Relaxed surfaces of NdInNi (P-62m)

Miller indices refer to the conventional cell with roughly a = 7.5 Å, c = 4.0 Å. A slab's termination, or an adsorbate's site, needn't be the most stable one. Unless it was free, the lattice is the bulk crystal's, which may come from another functional.

A (11-21) slab with H added as an adsorbate (HIn9Nd9Ni9), relaxed in RPBE with the first 14 atoms held:
28
Lattice="8.6319 0 0 -1.5261 8.4959 0 0 0 22.449" pbc="T T F"
In 6.254 7.478 6.492
Ni 0.816 0.975 6.719
In 3.444 1.596 7.083
In 0.962 3.672 7.083
Nd 4.186 5.005 7.148
Nd 6.74 1.987 7.702
Nd 0.765 6.985 7.702
Ni 7.019 5.06 7.901
Ni 3.74 7.803 7.901
In 1.022 1.222 9.276
Ni 2.79 3.336 9.29
Nd 6.051 7.235 9.767
In 5.395 3.897 9.989
In 2.882 5.999 9.989
Nd 4.172 0.777 10.352
Nd 0.024 4.202 10.354
Ni 7.088 1.619 10.648
Ni 0.33 7.256 10.658
Ni 4.586 5.501 12.034
In 2.864 3.384 12.255
Nd 0.823 0.887 12.5
In 7.117 6.012 12.752
In 4.676 8.103 12.757
Nd 5.98 2.871 13.046
Ni 0.224 3.884 13.015
Ni 3.71 0.84 13.122
Nd 1.769 6.448 13.071
H 2.567 0.051 14.024

A (11-21) slab with H added as an adsorbate (HIn9Nd9Ni9), relaxed in RPBE with the first 15 atoms held:
28
Lattice="8.6319 0 0 -1.5261 8.4959 0 0 0 22.449" pbc="T T F"
Ni 3.853 0.928 6.858
Nd 6.021 2.935 6.888
Ni 0.232 3.956 6.858
Nd 1.825 6.445 6.888
In 7.139 6.091 7.103
In 4.733 8.103 7.103
Nd 0.785 0.938 7.52
In 2.856 3.415 7.671
Ni 4.61 5.512 7.915
Ni 7.106 1.616 9.276
Ni 0.334 7.279 9.276
Nd 4.191 0.74 9.514
Nd -0.013 4.256 9.514
In 5.395 3.897 9.96
In 2.882 5.999 9.96
Nd 6.041 7.207 10.135
In 1.046 1.256 10.603
Ni 2.832 3.376 10.694
Ni 3.704 7.822 12.04
Ni 6.986 4.952 12.205
Nd 0.694 6.956 12.214
Nd 6.745 1.978 12.263
In 3.429 1.541 12.827
In 0.97 3.639 12.848
Nd 4.154 4.978 12.832
Ni 0.806 0.924 13.161
H 6.224 4.019 13.357
In 6.218 7.459 13.427

A (11-21) slab with H added as an adsorbate (HIn9Nd9Ni9), relaxed in RPBE with the first 14 atoms held:
28
Lattice="8.6319 0 0 -1.5261 8.4959 0 0 0 22.449" pbc="T T F"
In 6.254 7.478 6.492
Ni 0.816 0.975 6.719
In 3.444 1.596 7.083
In 0.962 3.672 7.083
Nd 4.186 5.005 7.148
Nd 6.74 1.987 7.702
Nd 0.765 6.985 7.702
Ni 7.019 5.06 7.901
Ni 3.74 7.803 7.901
In 1.022 1.222 9.276
Ni 2.79 3.336 9.29
Nd 6.051 7.235 9.767
In 5.395 3.897 9.989
In 2.882 5.999 9.989
Nd 4.157 0.743 10.342
Nd -0.004 4.223 10.342
Ni 7.088 1.622 10.707
Ni 0.343 7.263 10.707
In 2.759 3.298 12.144
Ni 4.569 5.462 12.111
Nd 0.74 0.885 12.442
In 7.149 6.05 12.765
In 4.69 8.106 12.765
Ni 3.794 0.875 13.016
Ni 0.191 3.889 13.016
Nd 5.931 2.942 13.062
Nd 1.847 6.358 13.062
H 4.04 4.831 13.454
